Relaxed structures: C2/m Ga2O3(100) on F-43m BeTe(110)

4 cells of Ga2O3(100) on 3 of BeTe(110), with [001] along [001]; the film is strained by −1.5% and −2.8% in the plane and +2.7% along its normal. The learned potential PET-MAD placed the film on the substrate, for up to three pairs of terminations. DFT then relaxed up to 6 Å on each side of the interface, with the rest of the substrate held and the rest of the film rigid, and the same atoms of each slab alone.

The interface (30 Be, 64 Ga, 96 O and 30 Te atoms), relaxed in r2SCAN+rVV10:
220
Lattice="0 5.6448 0 -11.9745 0 0 0 0 56" pbc="T T F"
Te -11.969 1.301 6.536
Te -7.978 1.301 6.536
Te -3.986 1.301 6.536
Be -9.974 2.413 7.177
Be -5.982 2.413 7.177
Be -1.991 2.413 7.177
Be -11.972 0.013 8.617
Be -7.981 0.013 8.617
Be -3.989 0.013 8.617
Te -9.976 4.237 8.7
Te -5.985 4.237 8.7
Te -1.993 4.237 8.7
Te -11.973 1.399 10.664
Te -7.981 1.399 10.664
Te -3.99 1.399 10.664
Be -9.977 2.812 10.691
Be -5.985 2.812 10.691
Be -1.994 2.812 10.691
Be -7.983 0 12.661
Be -3.992 0 12.661
Be 0 0 12.661
Te -9.979 4.234 12.661
Te -5.987 4.234 12.661
Te -1.996 4.234 12.661
Te -7.983 1.411 14.656
Te -3.992 1.411 14.656
Te 0 1.411 14.656
Be -9.979 2.822 14.656
Be -5.987 2.822 14.656
Be -1.996 2.822 14.656
Be -7.983 0 16.652
Be -3.992 0 16.652
Be 0 0 16.652
Te -9.979 4.234 16.652
Te -5.987 4.234 16.652
Te -1.996 4.234 16.652
Te -7.983 1.411 18.648
Te -3.992 1.411 18.648
Te 0 1.411 18.648
Be -9.979 2.822 18.648
Be -5.987 2.822 18.648
Be -1.996 2.822 18.648
Te -9.978 4.235 20.637
Te -6.004 4.244 20.596
Te -1.977 4.244 20.597
Be -3.99 5.628 20.612
Be -11.962 0.015 20.693
Be -7.994 0.015 20.693
Be -6.065 2.787 22.526
Be -1.915 2.788 22.526
Te -3.99 1.472 22.57
Be -9.977 2.739 22.554
Te -11.954 1.39 22.762
Te -7.999 1.389 22.762
Be -3.989 5.366 24.142
Te -6.038 4.236 24.418
Te -1.94 4.236 24.419
Te -9.976 4.304 24.425
Be -11.944 5.57 25.018
Be -8.007 5.569 25.018
O -11.833 5.544 26.63
O -8.115 5.541 26.631
O -11.583 2.808 27.041
O -8.359 2.806 27.041
Ga -9.97 3.761 26.97
O -5.415 2.683 27.176
O -2.551 2.683 27.177
Ga -6.832 3.987 27.15
Ga -1.135 3.989 27.153
O -5.372 5.24 27.175
O -2.596 5.241 27.177
Ga -3.983 3.938 27.402
Ga -11.54 1.195 27.93
Ga -8.403 1.194 27.93
Ga -5.454 1.137 28.125
Ga -2.513 1.138 28.126
O -9.971 1.148 28.9
O -9.97 4.108 28.918
O -7.005 1.144 29.108
O -0.961 1.144 29.109
O -6.976 4.06 29.101
O -0.99 4.061 29.102
O -3.984 1.137 29.214
O -3.983 3.991 29.289
Ga -11.431 4.024 30.069
Ga -8.508 4.024 30.069
Ga -5.527 4.016 30.233
Ga -2.44 4.016 30.233
Ga -9.97 1.246 30.974
Ga -7 1.271 31.04
Ga -0.966 1.272 31.041
O -11.424 2.474 31.034
O -8.517 2.474 31.034
Ga -3.983 1.302 31.093
O -5.52 2.466 31.175
O -2.446 2.466 31.175
O -11.432 5.529 31.171
O -8.508 5.529 31.171
O -5.512 5.552 31.245
O -2.455 5.552 31.245
O -9.971 1.036 33.06
O -6.977 1.036 33.06
O -3.983 1.036 33.06
O -0.99 1.036 33.06
O -9.971 4.112 33.164
O -6.977 4.112 33.164
O -3.983 4.112 33.164
O -0.99 4.112 33.164
Ga -11.468 5.311 33.232
Ga -8.474 5.311 33.232
Ga -5.48 5.311 33.232
Ga -2.487 5.311 33.232
Ga -9.971 2.561 34.119
Ga -6.977 2.561 34.119
Ga -3.983 2.561 34.119
Ga -0.99 2.561 34.119
O -11.468 2.533 35.18
O -8.474 2.533 35.18
O -5.48 2.533 35.18
O -2.487 2.533 35.18
O -11.468 5.448 35.184
O -8.474 5.448 35.184
O -5.48 5.448 35.184
O -2.487 5.448 35.184
Ga -9.971 5.421 36.245
Ga -6.977 5.421 36.245
Ga -3.983 5.421 36.245
Ga -0.99 5.421 36.245
Ga -11.467 2.67 37.132
Ga -8.474 2.67 37.132
Ga -5.48 2.67 37.132
Ga -2.487 2.67 37.132
O -9.971 3.87 37.2
O -6.977 3.87 37.2
O -3.983 3.87 37.2
O -0.99 3.87 37.2
O -9.971 1.301 37.304
O -6.977 1.301 37.304
O -3.983 1.301 37.304
O -0.99 1.301 37.304
O -11.467 2.452 39.162
O -8.474 2.452 39.162
O -5.48 2.452 39.162
O -2.487 2.452 39.162
Ga -9.971 1.083 39.333
Ga -6.977 1.083 39.333
Ga -3.983 1.083 39.333
Ga -0.99 1.083 39.333
O -11.468 5.529 39.266
O -8.474 5.529 39.266
O -5.48 5.529 39.266
O -2.487 5.529 39.266
Ga -11.468 3.977 40.221
Ga -8.474 3.977 40.221
Ga -5.48 3.977 40.221
Ga -2.487 3.977 40.221
O -9.971 1.22 41.286
O -6.977 1.22 41.286
O -3.983 1.22 41.286
O -0.99 1.22 41.286
O -9.971 3.95 41.282
O -6.977 3.95 41.282
O -3.983 3.95 41.282
O -0.99 3.95 41.282
Ga -11.468 1.193 42.347
Ga -8.474 1.193 42.347
Ga -5.48 1.193 42.347
Ga -2.487 1.193 42.347
Ga -9.971 4.087 43.234
Ga -6.977 4.087 43.234
Ga -3.983 4.087 43.234
Ga -0.99 4.087 43.234
O -11.467 5.287 43.302
O -8.474 5.287 43.302
O -5.48 5.287 43.302
O -2.487 5.287 43.302
O -11.468 2.718 43.406
O -8.474 2.718 43.406
O -5.48 2.718 43.406
O -2.487 2.718 43.406
O -9.973 1.315 45.328
O -6.98 1.315 45.328
O -3.986 1.315 45.328
O -0.992 1.315 45.328
O -9.972 3.862 45.25
O -6.979 3.862 45.25
O -3.985 3.862 45.25
O -0.992 3.862 45.25
Ga -11.47 2.502 45.455
Ga -8.476 2.502 45.455
Ga -5.483 2.502 45.455
Ga -2.489 2.502 45.455
Ga -9.972 5.404 46.25
Ga -6.978 5.404 46.25
Ga -3.984 5.404 46.25
Ga -0.991 5.404 46.25
O -11.469 5.376 47.289
O -8.475 5.376 47.289
O -5.482 5.376 47.289
O -2.488 5.376 47.289
O -11.467 2.594 47.423
O -8.474 2.594 47.423
O -5.48 2.594 47.423
O -2.486 2.594 47.423
Ga -9.97 2.584 48.508
Ga -6.977 2.584 48.508
Ga -3.983 2.584 48.508
Ga -0.989 2.584 48.508
Ga -11.467 5.4 49.191
Ga -8.473 5.4 49.191
Ga -5.48 5.4 49.191
Ga -2.486 5.4 49.191
O -9.969 0.997 49.452
O -6.975 0.997 49.452
O -3.982 0.997 49.452
O -0.988 0.997 49.452
O -9.971 4.162 49.471
O -6.977 4.162 49.471
O -3.983 4.162 49.471
O -0.99 4.162 49.471

The strained slab of C2/m Ga2O3(100) alone (64 Ga and 96 O atoms), relaxed in r2SCAN+rVV10:
160
Lattice="0 5.6448 0 -11.9745 0 0 0 0 35.84" pbc="T T F"
O -11.466 2.754 6.712
O -8.473 2.753 6.711
O -5.479 2.754 6.712
O -2.485 2.753 6.711
O -11.466 5.237 6.692
O -8.473 5.237 6.692
O -5.479 5.236 6.693
O -2.485 5.237 6.691
Ga -9.969 3.998 6.957
Ga -6.976 3.997 6.957
Ga -3.982 3.998 6.957
Ga -0.989 3.998 6.957
Ga -11.466 1.167 7.655
Ga -8.473 1.167 7.655
Ga -5.479 1.167 7.655
Ga -2.485 1.167 7.655
O -9.97 1.157 8.738
O -6.976 1.156 8.738
O -3.982 1.157 8.738
O -0.988 1.157 8.738
O -9.969 4.021 8.857
O -6.976 4.022 8.857
O -3.982 4.022 8.857
O -0.988 4.021 8.857
Ga -11.466 3.992 9.895
Ga -8.473 3.992 9.895
Ga -5.479 3.992 9.895
Ga -2.485 3.992 9.895
Ga -9.969 1.248 10.706
Ga -6.976 1.248 10.706
Ga -3.982 1.248 10.706
Ga -0.989 1.248 10.706
O -11.466 2.436 10.816
O -8.473 2.437 10.816
O -5.479 2.437 10.816
O -2.486 2.436 10.816
O -11.466 5.532 10.899
O -8.472 5.532 10.899
O -5.479 5.532 10.899
O -2.486 5.532 10.899
O -9.97 1.028 12.748
O -6.976 1.028 12.748
O -3.983 1.028 12.748
O -0.989 1.028 12.748
O -9.97 4.104 12.851
O -6.977 4.104 12.851
O -3.983 4.104 12.851
O -0.989 4.104 12.851
Ga -11.467 5.304 12.919
Ga -8.473 5.304 12.919
Ga -5.48 5.304 12.919
Ga -2.486 5.304 12.919
Ga -9.97 2.553 13.806
Ga -6.976 2.553 13.806
Ga -3.983 2.553 13.806
Ga -0.989 2.553 13.806
O -11.467 2.525 14.867
O -8.473 2.525 14.867
O -5.48 2.525 14.867
O -2.486 2.525 14.867
O -11.467 5.441 14.871
O -8.473 5.441 14.871
O -5.48 5.441 14.871
O -2.486 5.441 14.871
Ga -9.97 5.414 15.932
Ga -6.977 5.414 15.932
Ga -3.983 5.414 15.932
Ga -0.989 5.414 15.932
Ga -11.467 2.663 16.819
Ga -8.473 2.663 16.819
Ga -5.48 2.663 16.819
Ga -2.486 2.663 16.819
O -9.97 3.863 16.887
O -6.976 3.863 16.887
O -3.983 3.863 16.887
O -0.989 3.863 16.887
O -9.97 1.294 16.991
O -6.977 1.294 16.991
O -3.983 1.294 16.991
O -0.989 1.294 16.991
O -11.467 2.445 18.849
O -8.473 2.445 18.849
O -5.48 2.445 18.849
O -2.486 2.445 18.849
Ga -9.97 1.076 19.02
Ga -6.977 1.076 19.02
Ga -3.983 1.076 19.02
Ga -0.989 1.076 19.02
O -11.467 5.521 18.953
O -8.473 5.521 18.953
O -5.48 5.521 18.953
O -2.486 5.521 18.953
Ga -11.467 3.97 19.908
Ga -8.473 3.97 19.908
Ga -5.48 3.97 19.908
Ga -2.486 3.97 19.908
O -9.97 1.213 20.973
O -6.977 1.213 20.973
O -3.983 1.213 20.973
O -0.989 1.213 20.973
O -9.97 3.942 20.969
O -6.977 3.942 20.969
O -3.983 3.942 20.969
O -0.989 3.942 20.969
Ga -11.467 1.186 22.034
Ga -8.473 1.186 22.034
Ga -5.48 1.186 22.034
Ga -2.486 1.186 22.034
Ga -9.97 4.08 22.921
Ga -6.976 4.08 22.921
Ga -3.983 4.08 22.921
Ga -0.989 4.08 22.921
O -11.467 5.28 22.989
O -8.473 5.28 22.989
O -5.479 5.28 22.989
O -2.486 5.28 22.989
O -11.467 2.711 23.093
O -8.473 2.711 23.093
O -5.48 2.711 23.093
O -2.486 2.711 23.093
O -9.972 3.855 24.937
O -6.978 3.855 24.937
O -3.985 3.855 24.937
O -0.991 3.855 24.937
O -9.973 1.308 25.015
O -6.979 1.308 25.015
O -3.985 1.308 25.015
O -0.992 1.308 25.015
Ga -11.469 2.495 25.142
Ga -8.476 2.495 25.142
Ga -5.482 2.495 25.142
Ga -2.489 2.495 25.142
Ga -9.971 5.397 25.937
Ga -6.977 5.397 25.937
Ga -3.984 5.397 25.937
Ga -0.99 5.397 25.937
O -11.468 5.369 26.976
O -8.475 5.369 26.976
O -5.481 5.369 26.976
O -2.487 5.369 26.976
O -11.467 2.587 27.11
O -8.473 2.587 27.11
O -5.479 2.587 27.11
O -2.486 2.587 27.11
Ga -9.97 2.577 28.195
Ga -6.976 2.577 28.195
Ga -3.982 2.577 28.195
Ga -0.989 2.577 28.195
Ga -11.466 5.392 28.878
Ga -8.473 5.392 28.878
Ga -5.479 5.392 28.878
Ga -2.486 5.392 28.878
O -9.968 0.99 29.139
O -6.975 0.99 29.139
O -3.981 0.99 29.139
O -0.987 0.99 29.139
O -9.97 4.155 29.158
O -6.976 4.155 29.158
O -3.983 4.155 29.158
O -0.989 4.155 29.158
